Relaxed structures from a DFT study of these cases:
- an O vacancy with added H near the interface of amorphous Al2O3 on amorphous InGaZnO4
- an O vacancy near the interface of amorphous Al2O3 on amorphous InGaZnO4

They can include metastable forms and reference structures, such as a clean host or a free molecule. Learned potentials proposed many of the starting structures, and made any amorphous part.

A periodic cell (Al52Ga20HIn20O157Zn20, charge +3), relaxed in HSE06:
270
Lattice="11 0 0 0 11 0 0 0 25.6374" pbc="T T T"
O 7.522 9.208 0.104
O 0.17 9.912 0.156
O 5.479 7.235 0.53
In 2.496 3.922 0.593
Zn 3.584 0.569 0.764
Ga 8.184 3.448 0.788
In 9.371 8.932 0.893
Ga 5.586 5.414 1.027
In 10.857 6.062 1.011
Zn 6.824 10.738 1.039
O 8.832 5.125 1.091
In 3.452 7.569 1.11
O 1.326 7.71 1.073
O 6.183 3.26 1.304
O 3.753 5.404 1.281
O 0.403 0.858 1.717
O 3.096 2.2 1.738
O 3.263 9.83 1.655
Zn 0.072 2.811 1.76
Zn 1.373 9.766 1.815
O 9.204 2.411 1.873
O 0.88 4.5 2.117
O 8.612 10.461 2.306
O 9.64 7.412 2.377
O 5.662 0.242 2.485
Ga 5.784 2.073 2.639
O 6.304 5.635 2.799
Ga 10.156 0.26 2.957
Zn 8.361 5.779 2.953
O 4.234 7.698 3.093
O 0.242 9.69 3.411
Ga 2.808 2.007 3.535
In 4.129 9.855 3.598
O 1.054 6.686 3.67
Zn 8.876 2.788 3.771
O 7.152 1.995 3.853
O 4.579 2.668 3.917
Ga 10.698 7.904 3.855
Zn 4.973 4.688 3.969
Ga 1.3 4.859 3.954
O 1.418 2.97 4.199
O 2.806 0.361 4.284
O 9.281 4.563 4.26
Zn 2.852 7.067 4.31
In 5.96 7.335 4.314
In 7.277 10.888 4.264
O 10.038 1.3 4.466
O 5.914 9.379 4.516
O 3.166 5.109 4.561
O 7.857 6.903 4.962
Zn 1.414 10.114 5.002
O 2.849 8.81 5.133
O 6.173 4.242 5.492
O 8.686 10.044 5.512
Ga 5.684 2.451 5.559
O 10.571 8.078 5.646
Zn 0.165 2.941 5.715
O 0.862 4.918 5.897
O 6.53 0.916 6.01
In 8.238 5.033 5.96
O 4.959 6.816 6.116
In 9.748 0.505 6.492
In 2.785 4.141 6.476
O 4.121 2.404 6.609
In 8.632 8.221 6.566
Zn 0.259 6.572 6.695
O 0.765 10.725 6.73
In 3.819 8.317 6.934
Zn 2.773 0.941 7.046
O 9.729 2.585 6.995
O 1.518 2.55 7.17
O 4.136 10.397 7.293
Zn 5.634 5.427 7.397
O 9.368 6.322 7.354
O 1.7 7.71 7.605
In 6.353 10.821 7.717
O 7.418 4.43 7.773
O 7.035 8.814 7.805
Ga 0.804 9.327 7.948
O 4.004 4.537 8.09
O 8.426 0.425 8.153
In 8.085 2.557 8.495
Ga 4.403 2.718 8.59
O 10.106 9.056 8.632
O 6.075 1.901 8.671
In 0.252 3.017 8.798
Zn 8.538 5.516 9.004
O 4.183 8.332 9.025
O 3.324 1.17 9.092
Ga 3.87 10.229 9.196
O 5.928 6.12 9.281
O 1.964 9.772 9.364
O 10.949 1.11 9.554
O 9.45 3.802 9.604
Zn 2.243 7.606 9.579
In 6.286 8.145 9.637
O 5.679 10.392 9.817
O 1.696 3.881 9.989
In 9.353 10.932 9.988
Zn 1.661 0.539 10.107
Ga 9.974 7.9 10.124
O 8.319 7.05 10.224
Ga 4.676 5.29 10.325
O 4.524 3.426 10.404
O 0.475 6.92 10.364
Zn 6.137 1.284 10.572
O 8.092 1.523 10.586
O 3.205 6.423 10.768
Ga 2.868 3.011 11.202
O 9.721 9.365 11.288
In 1.202 5.319 11.547
O 2.207 1.388 11.705
In 9.232 2.87 11.681
O 3.413 9.358 11.845
Zn 7.538 6.253 11.94
O 5.434 5.93 12.013
Ga 4.23 7.512 11.975
O 5.91 8.479 11.96
O 0.015 3.634 12.225
O 5.26 1.225 12.261
O 8.144 4.515 12.402
Zn 5.031 10.334 12.365
O 2.824 4.244 12.535
O 10.133 1.094 12.772
Ga 0.957 1.255 13.022
Ga 9.807 8.927 13.07
O 8.321 7.726 13.249
Ga 2.319 9.128 13.32
Zn 4.363 4.882 13.394
O 0.578 8.296 13.374
O 3.283 7.388 13.532
O 0.595 5.607 13.574
Ga 5.927 2.059 13.709
Ga 6.703 8.433 13.735
O 7.772 2.179 13.804
O 1.542 10.738 13.916
Al 0.144 3.968 14.002
O 5.886 3.871 14.061
Al 7.801 4.023 14.053
O 6.26 10.164 14.098
O 1.049 2.477 14.342
Al 0.709 6.976 14.56
O 9.532 9.967 14.551
In 9.331 1.105 14.748
O 9.518 3.763 14.794
O 7.532 5.498 15.117
O 5.803 7.576 15.243
O 3.112 9.227 15.192
Al 3.621 7.49 15.335
O 5.349 1.453 15.407
O 4.127 5.701 15.368
O 10.265 7.268 15.506
Al 1.909 10.429 15.634
O 1.969 6.767 15.736
Al 6.229 10.94 15.669
Al 5.838 5.652 15.776
O 3.114 3.405 15.891
O 0.723 4.266 16.006
Al 8.747 6.506 15.969
Al 9.879 8.977 15.955
Al 1.48 2.511 16.076
Al 2.448 5.051 16.101
O 7.873 0.341 16.219
O 2.264 0.95 16.356
Al 4.645 2.768 16.436
O 8.273 8.237 16.372
O 0.47 9.649 16.445
O 10.628 1.899 16.54
Al 9.976 3.647 16.598
O 5.796 4.101 16.798
O 5.601 9.758 16.849
Al 6.578 8.193 16.878
O 8.22 2.9 17.14
O 9.115 5.228 17.159
O 3.953 7.634 17.349
Al 7.417 4.425 17.442
O 6.726 6.369 17.373
Al 7.984 1.272 17.703
Al 4.201 9.287 17.798
O 4.302 1.926 17.945
O 2.428 5.255 17.889
O 2.746 10.137 17.86
O 1.635 2.586 18.098
Al 2.655 1.036 18.159
Al 0.986 9.565 18.157
Al 2.763 6.864 18.431
Al 10.945 1.831 18.548
O 10.502 3.634 18.469
O 6.548 0.709 18.617
O 1.361 7.902 18.724
O 6.817 8.509 18.689
O 10.238 9.12 18.735
O 9.344 0.913 18.765
Al 1.323 4.245 18.841
O 0.863 0.222 18.863
Al 7.304 6.818 19.073
O 7.623 4.657 19.202
Al 9.533 4.969 19.258
O 9.039 6.756 19.32
Al 10.684 7.488 19.448
Al 5.092 1.586 19.482
Al 6.447 10.127 19.512
O 0.315 5.688 19.608
O 4.681 9.336 19.643
Al 9.499 10.411 19.669
O 3.339 0.907 19.931
O 3.604 6.682 20.005
O 6.078 6.328 20.31
O 0.571 2.013 20.434
O 2.344 4.158 20.424
O 7.95 10.147 20.43
O 5.869 2.888 20.524
Al 6.517 4.57 20.576
Al 0.992 0.278 20.72
Al 4.938 7.75 20.683
O 5.58 0.345 20.84
O 2.081 9.772 20.889
Al 3.793 10.47 20.885
O 9.673 4.49 20.95
O 10.397 10.58 21.127
O 10.86 7.683 21.218
Al 3.075 5.549 21.267
Al 1.509 2.994 21.471
Al 0.07 5.633 21.561
Al 1.582 8.212 21.715
O 6.353 8.548 21.686
Al 6.603 1.666 21.823
O 1.757 6.425 21.989
O 3.746 8.247 22.01
Al 7.65 9.711 22.098
O 8.188 2.36 22.223
O 7.142 4.772 22.229
O 2.803 2.371 22.527
O 0.721 4.091 22.55
Al 8.86 4.308 22.461
O 4.409 4.922 22.455
H 6.409 7.865 22.492
O 1.052 0.476 22.557
O 7.026 0.136 22.948
O 9.815 5.986 22.88
Al 10.562 10.429 22.892
O 3.846 10.788 22.874
O 9.077 9.172 22.956
O 5.493 2.128 23.2
Al 4.124 3.284 23.165
Al 10.057 7.69 23.162
O 0.629 8.846 23.246
Al 2.476 0.855 23.387
Al 6.03 5.466 23.394
O 6.461 7.111 23.628
Al 3.827 9.016 23.561
Al 5.494 0.193 23.841
Al 8.789 1.923 23.832
O 9.509 3.58 23.978
O 10.002 0.646 24.167
Al 0.219 3.927 24.229
O 5.318 9.449 24.335
O 2.76 8.348 24.718
O 3.963 3.172 24.885
O 6.094 4.622 24.92
O 2.164 0.476 25.021
O 10.302 7.591 25.023
Al 6.327 8.172 25.012
O 7.593 2.258 25.098
Al 0.991 8.433 25.053
Al 5.775 2.718 25.189
O 1.04 5.15 25.153
O 0.631 2.584 25.34
Al 0.428 0.763 25.506
O 5.386 0.878 25.473

A periodic cell (Al52Ga20HIn20O157Zn20, charge +3), relaxed in HSE06:
270
Lattice="11 0 0 0 11 0 0 0 25.6374" pbc="T T T"
O 0.247 9.868 0.141
In 2.507 3.89 0.586
Zn 3.628 0.516 0.74
O 5.619 7.234 0.729
Ga 8.167 3.429 0.821
In 9.419 8.905 0.828
Ga 5.626 5.365 1.044
Zn 6.887 10.747 0.982
O 8.851 5.104 1.086
In 10.907 6.037 1.092
In 3.481 7.506 1.146
O 1.339 7.682 1.088
O 3.781 5.375 1.249
O 6.179 3.243 1.271
O 3.282 9.759 1.616
O 0.42 0.823 1.709
O 3.108 2.161 1.719
Zn 0.076 2.77 1.745
Zn 1.396 9.727 1.827
O 9.214 2.391 1.874
O 0.928 4.438 2.117
O 8.633 10.423 2.224
O 5.66 0.21 2.399
O 9.646 7.393 2.35
Ga 5.773 2.038 2.604
O 6.314 5.559 2.836
Ga 10.158 0.221 2.93
Zn 8.362 5.751 2.963
O 4.211 7.64 3.128
O 0.241 9.657 3.402
Ga 2.802 1.968 3.513
O 1.031 6.635 3.64
In 4.133 9.808 3.567
O 7.159 1.934 3.796
Zn 8.875 2.749 3.78
Ga 10.69 7.879 3.847
O 4.578 2.619 3.905
Zn 4.976 4.639 3.994
Ga 1.312 4.814 3.964
O 2.793 0.302 4.206
O 1.434 2.931 4.235
In 7.275 10.858 4.241
O 9.285 4.526 4.259
Zn 2.82 7.035 4.338
In 5.958 7.288 4.311
O 10.032 1.251 4.44
O 5.927 9.34 4.454
O 3.167 5.081 4.566
O 7.862 6.863 4.954
Zn 1.417 10.095 4.997
O 2.843 8.784 5.135
O 6.176 4.175 5.504
O 8.679 10.016 5.496
Ga 5.641 2.402 5.567
O 10.57 8.054 5.636
Zn 0.147 2.943 5.736
O 0.861 4.907 5.895
O 6.498 0.869 5.977
In 8.238 4.989 5.966
O 4.966 6.796 6.126
In 9.735 0.49 6.471
In 2.773 4.109 6.479
O 4.079 2.361 6.607
In 8.628 8.194 6.559
Zn 0.257 6.559 6.704
O 0.769 10.719 6.722
O 9.666 2.577 6.939
In 3.82 8.301 6.938
Zn 2.724 0.923 7.096
O 1.481 2.549 7.203
O 9.369 6.301 7.349
O 4.119 10.383 7.296
Zn 5.63 5.42 7.425
O 1.696 7.702 7.605
In 6.347 10.804 7.707
O 7.408 4.437 7.788
O 7.027 8.794 7.793
Ga 0.803 9.321 7.948
O 8.419 0.415 8.139
O 4 4.51 8.073
In 8.08 2.553 8.486
O 6.069 1.891 8.649
Ga 4.396 2.709 8.598
O 10.102 9.047 8.619
In 0.259 3.019 8.85
Zn 8.542 5.514 9.011
O 4.179 8.323 9.03
O 3.32 1.161 9.109
Ga 3.868 10.218 9.201
O 5.915 6.114 9.303
O 1.958 9.766 9.366
O 10.957 1.091 9.541
O 9.447 3.792 9.596
Zn 2.242 7.597 9.581
In 6.285 8.14 9.641
O 5.686 10.384 9.799
O 1.712 3.884 10.011
In 9.348 10.932 9.975
Zn 1.659 0.518 10.141
Ga 9.975 7.902 10.123
O 8.317 7.055 10.22
O 4.53 3.425 10.408
Ga 4.685 5.289 10.376
O 0.473 6.917 10.358
Zn 6.138 1.269 10.558
O 8.09 1.525 10.574
O 3.205 6.429 10.782
Ga 2.882 3.009 11.225
O 9.725 9.374 11.278
In 1.214 5.329 11.559
O 2.194 1.396 11.722
In 9.204 2.868 11.71
O 3.404 9.38 11.851
O 5.432 5.946 12.041
Zn 7.537 6.277 11.952
Ga 4.223 7.529 11.987
O 5.902 8.492 11.961
O 5.255 1.236 12.244
O 10.98 3.674 12.221
O 8.127 4.534 12.403
Zn 5.019 10.348 12.39
O 2.841 4.255 12.541
O 10.132 1.112 12.785
Ga 0.954 1.264 13.052
Ga 9.804 8.948 13.066
O 8.316 7.75 13.24
Ga 2.313 9.156 13.335
Zn 4.355 4.91 13.438
O 0.572 8.316 13.369
O 3.275 7.399 13.538
O 0.613 5.626 13.58
Ga 5.929 2.071 13.689
Ga 6.701 8.455 13.741
O 7.778 2.202 13.775
O 1.529 10.757 13.949
Al 0.119 3.999 14
O 5.881 3.874 14.063
Al 7.781 4.052 14.058
O 6.264 10.194 14.086
O 1.042 2.523 14.334
O 9.518 9.985 14.544
Al 0.707 7.001 14.56
In 9.319 1.124 14.759
O 9.498 3.795 14.804
O 7.519 5.53 15.12
O 3.123 9.257 15.163
Al 3.625 7.527 15.343
O 5.813 7.608 15.251
O 5.346 1.48 15.387
O 4.132 5.738 15.386
O 10.253 7.282 15.495
O 1.965 6.808 15.741
Al 1.933 10.448 15.676
Al 6.222 10.966 15.665
Al 5.841 5.71 15.814
O 3.111 3.452 15.88
Al 9.876 8.995 15.945
O 0.709 4.304 16.015
Al 8.735 6.53 15.98
Al 1.475 2.557 16.067
Al 2.437 5.091 16.103
O 7.866 0.373 16.213
O 2.264 1.005 16.334
Al 4.646 2.804 16.412
O 8.277 8.263 16.388
O 0.459 9.662 16.446
O 10.629 1.94 16.538
Al 9.962 3.675 16.607
O 5.793 4.138 16.808
O 5.589 9.781 16.816
Al 6.582 8.247 16.897
O 8.206 2.908 17.166
O 9.101 5.251 17.173
O 3.953 7.684 17.334
O 6.728 6.407 17.392
Al 7.412 4.436 17.466
Al 7.957 1.267 17.729
Al 4.209 9.343 17.809
O 2.723 10.161 17.763
O 4.312 1.949 17.915
O 2.41 5.3 17.889
Al 2.658 1.074 18.135
O 1.633 2.628 18.082
Al 0.982 9.588 18.154
Al 2.773 6.91 18.417
Al 10.948 1.862 18.529
O 10.492 3.672 18.493
O 6.544 0.666 18.64
O 9.363 0.948 18.747
O 6.811 8.546 18.706
O 0.885 0.259 18.834
Al 1.317 4.273 18.834
O 1.366 7.933 18.755
O 10.249 9.15 18.765
Al 7.306 6.87 19.089
O 7.633 4.681 19.228
Al 9.526 5.017 19.272
O 9.044 6.799 19.339
Al 5.124 1.596 19.439
Al 10.691 7.531 19.484
O 0.305 5.715 19.641
O 4.606 9.401 19.611
Al 6.434 10.064 19.715
Al 9.522 10.468 19.675
O 3.319 0.949 19.907
O 3.635 6.702 19.966
O 6.091 6.369 20.327
O 0.564 2.049 20.413
O 2.333 4.181 20.409
O 5.868 2.927 20.495
O 8.014 10.291 20.485
Al 6.469 4.616 20.559
Al 1.058 0.318 20.682
Al 4.966 7.816 20.672
O 5.568 0.428 20.834
O 2.121 9.818 20.889
Al 3.826 10.555 20.925
O 9.639 4.612 21.02
O 10.48 10.597 21.097
Al 3.087 5.577 21.213
O 10.861 7.683 21.279
O 6.256 8.834 21.426
Al 1.525 3 21.457
Al 0.123 5.635 21.567
Al 1.737 8.262 21.746
Al 6.52 1.658 21.839
O 1.772 6.437 21.974
O 3.691 8.186 21.987
Al 7.601 9.729 22.099
O 8.179 2.263 22.198
O 7.127 4.798 22.235
Al 8.724 3.993 22.328
O 4.374 4.93 22.408
O 1.072 0.566 22.535
O 2.788 2.403 22.54
O 0.716 4.106 22.535
Al 10.618 10.515 22.85
O 3.933 10.932 22.77
O 9.097 9.258 22.922
O 6.948 0.134 23.004
O 9.881 6.12 23.004
Al 10.183 7.889 23.046
Al 4.099 3.313 23.149
O 5.57 2.351 23.195
O 0.73 8.924 23.241
Al 2.536 0.822 23.358
Al 5.923 5.441 23.367
Al 4.186 8.196 23.634
O 5.712 7.131 23.706
Al 5.387 0.022 23.845
Al 8.775 1.847 23.858
O 9.512 3.538 23.872
H 10.017 5.942 23.943
O 10.026 0.628 24.176
Al 0.233 3.811 24.205
O 5.185 9.387 24.473
O 2.831 7.971 24.691
O 3.966 3.227 24.873
O 6.153 4.652 24.913
O 2.207 0.445 24.997
O 10.362 7.602 24.952
Al 1.082 8.37 25.037
O 7.62 2.237 25.114
Al 5.788 2.71 25.105
O 0.936 5.098 25.145
Al 6.29 8.165 25.109
O 0.645 2.526 25.336
O 5.375 0.884 25.395
Al 0.489 0.708 25.504
O 7.576 9.198 25.628

A periodic cell (Al52Ga20HIn20O157Zn20, charge +1), relaxed in HSE06:
270
Lattice="11 0 0 0 11 0 0 0 25.6374" pbc="T T T"
O 7.501 9.267 0.157
O 0.154 9.872 0.199
Ga 8.48 3.533 0.34
In 2.519 3.964 0.58
O 5.66 7.221 0.618
Zn 3.46 0.594 0.691
Zn 6.479 10.709 0.785
O 8.87 5.208 0.992
Ga 5.633 5.351 1.014
In 9.32 9.001 1.042
In 10.908 6.094 1.114
In 3.55 7.57 1.062
O 1.377 7.699 1.06
O 5.917 3.301 1.248
O 3.783 5.437 1.246
O 3.294 9.838 1.615
O 0.407 0.827 1.735
O 2.987 2.208 1.706
O 9.222 2.535 1.679
Zn 0.127 2.768 1.71
Zn 1.403 9.677 1.794
O 0.896 4.464 2.172
O 5.682 0.255 2.425
O 9.637 7.411 2.469
O 8.742 10.44 2.506
Ga 5.843 2.089 2.573
O 6.336 5.61 2.829
Zn 8.368 5.708 2.869
Ga 10.3 0.215 3.072
O 4.266 7.711 3.072
Ga 2.852 1.994 3.511
O 0.358 9.65 3.469
In 4.189 9.863 3.543
Zn 8.894 2.802 3.569
O 1.07 6.683 3.671
O 7.2 1.984 3.79
O 4.617 2.639 3.884
Ga 10.715 7.896 3.917
Zn 5.004 4.66 3.963
Ga 1.341 4.854 3.971
O 2.855 0.342 4.246
O 9.268 4.545 4.225
In 7.351 10.87 4.185
O 1.573 2.987 4.327
Zn 2.88 7.08 4.269
In 5.996 7.326 4.289
O 10.111 1.381 4.481
O 5.973 9.376 4.461
O 3.208 5.137 4.553
O 7.863 6.909 5.035
Zn 1.514 10.107 5.037
O 2.92 8.795 5.139
Ga 5.69 2.408 5.527
O 6.184 4.197 5.499
O 8.724 10.056 5.54
Zn 0.152 2.93 5.699
O 10.604 8.078 5.704
O 0.862 4.913 5.892
In 8.244 5.014 5.941
O 6.565 0.889 5.959
O 5.013 6.818 6.116
In 2.788 4.075 6.411
In 9.763 0.525 6.501
O 4.126 2.349 6.588
In 8.645 8.216 6.583
Zn 0.277 6.549 6.728
O 0.8 10.727 6.739
In 3.857 8.295 6.937
O 9.734 2.594 7.022
Zn 2.754 0.931 7.072
O 1.506 2.54 7.191
O 4.152 10.389 7.292
Zn 5.639 5.409 7.389
O 9.392 6.302 7.371
O 1.718 7.704 7.622
In 6.369 10.819 7.684
O 7.428 4.437 7.771
O 7.052 8.817 7.822
Ga 0.816 9.318 7.949
O 3.999 4.508 8.029
O 8.432 0.43 8.161
In 8.085 2.564 8.501
Ga 4.406 2.719 8.568
O 6.079 1.898 8.653
O 10.123 9.062 8.655
In 0.249 3.022 8.814
Zn 8.551 5.515 9.007
O 4.195 8.331 9.03
O 3.332 1.17 9.1
Ga 3.883 10.229 9.188
O 5.922 6.115 9.283
O 1.977 9.776 9.366
O 10.961 1.104 9.56
O 9.441 3.796 9.624
Zn 2.255 7.606 9.587
In 6.292 8.143 9.648
O 5.691 10.393 9.8
O 1.681 3.898 10.008
In 9.361 10.933 9.993
Zn 1.671 0.532 10.131
O 8.326 7.054 10.23
Ga 9.981 7.908 10.15
O 4.519 3.436 10.383
Ga 4.697 5.295 10.363
O 0.485 6.934 10.394
Zn 6.138 1.261 10.554
O 8.09 1.513 10.595
O 3.217 6.431 10.772
Ga 2.869 3.026 11.198
O 9.733 9.377 11.311
In 1.202 5.333 11.584
O 2.192 1.415 11.718
In 9.209 2.856 11.718
O 3.397 9.363 11.861
O 5.442 5.939 12.03
Zn 7.545 6.269 11.963
Ga 4.227 7.521 11.988
O 5.903 8.487 11.953
O 5.255 1.229 12.24
O 10.97 3.687 12.238
O 8.129 4.521 12.402
Zn 5.008 10.341 12.386
O 2.841 4.266 12.523
O 10.14 1.105 12.801
Ga 0.964 1.269 13.063
Ga 9.804 8.945 13.103
O 8.311 7.751 13.234
Ga 2.307 9.13 13.347
Zn 4.358 4.903 13.435
O 0.563 8.297 13.414
O 3.278 7.371 13.533
O 0.601 5.621 13.623
Ga 5.936 2.053 13.69
Ga 6.696 8.446 13.746
O 7.784 2.186 13.789
O 1.554 10.758 13.939
O 5.882 3.855 14.035
Al 0.092 3.995 14.015
Al 7.775 4.047 14.059
O 6.249 10.187 14.072
O 1.042 2.541 14.337
Al 0.682 6.989 14.622
O 9.511 9.961 14.587
In 9.318 1.095 14.788
O 9.484 3.796 14.819
O 7.499 5.554 15.07
O 3.121 9.233 15.149
O 5.778 7.609 15.233
Al 3.64 7.507 15.342
O 5.329 1.467 15.38
O 4.142 5.714 15.368
O 10.236 7.264 15.571
Al 1.953 10.445 15.676
Al 6.193 10.947 15.659
Al 5.845 5.702 15.818
O 1.981 6.779 15.752
O 3.099 3.426 15.856
Al 8.691 6.513 16.015
Al 9.861 8.989 16.024
Al 1.448 2.541 16.081
O 0.699 4.28 16.095
Al 2.459 5.066 16.111
O 7.832 0.324 16.217
O 2.261 1.006 16.33
Al 4.627 2.787 16.414
O 8.23 8.257 16.369
O 0.478 9.667 16.408
O 10.588 1.889 16.488
Al 9.915 3.615 16.634
O 5.786 4.12 16.784
O 5.545 9.769 16.796
Al 6.54 8.242 16.895
O 8.145 2.832 17.17
O 9.029 5.184 17.157
O 3.977 7.658 17.339
O 6.705 6.404 17.369
Al 7.381 4.363 17.504
Al 7.915 1.195 17.746
O 2.728 10.169 17.725
Al 4.193 9.321 17.826
O 4.295 1.961 17.924
O 2.533 5.228 17.886
Al 2.645 1.062 18.149
O 1.578 2.592 18.093
Al 0.996 9.579 18.12
Al 2.78 6.865 18.413
O 10.374 3.546 18.494
Al 10.899 1.804 18.591
O 1.412 7.942 18.639
O 10.221 9.093 18.612
O 6.493 0.615 18.653
O 9.329 0.835 18.732
Al 1.244 4.292 18.725
O 6.762 8.548 18.692
O 0.861 0.217 18.853
O 0.214 5.721 19.127
Al 7.264 6.873 19.082
O 7.601 4.664 19.239
Al 9.519 5.023 19.235
O 8.985 6.811 19.295
Al 10.717 7.448 19.32
Al 5.086 1.546 19.457
O 4.562 9.37 19.622
Al 9.478 10.328 19.638
Al 6.38 10.029 19.761
O 3.364 0.882 19.88
O 3.546 6.664 20.021
O 6.03 6.37 20.295
O 0.444 1.959 20.443
O 2.085 4.208 20.419
O 5.846 2.929 20.468
O 7.982 10.215 20.481
Al 6.451 4.626 20.575
Al 0.911 0.235 20.735
Al 4.892 7.785 20.714
O 5.595 0.42 20.89
O 2.016 9.797 20.873
Al 3.72 10.459 20.941
O 9.702 4.699 20.991
O 0.004 7.551 21.058
O 10.383 10.409 21.102
Al 2.955 5.527 21.241
O 6.202 8.834 21.435
Al 1.297 3.022 21.481
Al 6.553 1.753 21.765
Al 10.982 5.821 21.802
Al 1.574 8.221 21.781
O 3.615 8.291 21.95
Al 7.568 9.704 22.113
O 8.161 2.452 22.203
O 7.077 4.865 22.237
O 1.744 6.378 22.156
O 4.305 4.809 22.328
O 2.623 2.368 22.497
Al 8.797 4.286 22.477
O 0.919 0.47 22.553
O 0.51 4.067 22.626
O 3.838 10.915 22.767
Al 10.536 10.262 22.884
O 7.105 0.245 23.014
O 8.967 9.068 22.995
O 5.454 2.188 23.139
Al 4.001 3.21 23.08
O 9.665 5.975 23.053
Al 2.395 0.772 23.323
Al 5.795 5.425 23.333
O 0.694 8.878 23.283
O 5.436 7.074 23.635
Al 4.161 8.333 23.593
Al 5.38 0.16 23.71
Al 8.539 1.646 23.766
Al 9.271 7.492 23.763
O 9.89 0.525 24.147
O 9.347 3.549 24.142
Al 0.117 3.86 24.305
O 5.409 9.432 24.262
H 7.75 7.159 24.362
O 2.849 8.178 24.721
O 3.893 3.222 24.808
O 6.117 4.619 24.854
Al 6.435 8.075 24.95
O 2.075 0.443 24.974
Al 1.02 8.411 25.007
O 7.476 2.186 25.096
Al 5.699 2.743 25.146
O 0.966 5.085 25.213
O 10.247 7.611 25.218
O 0.532 2.504 25.34
O 5.225 0.878 25.352
Al 0.351 0.694 25.485
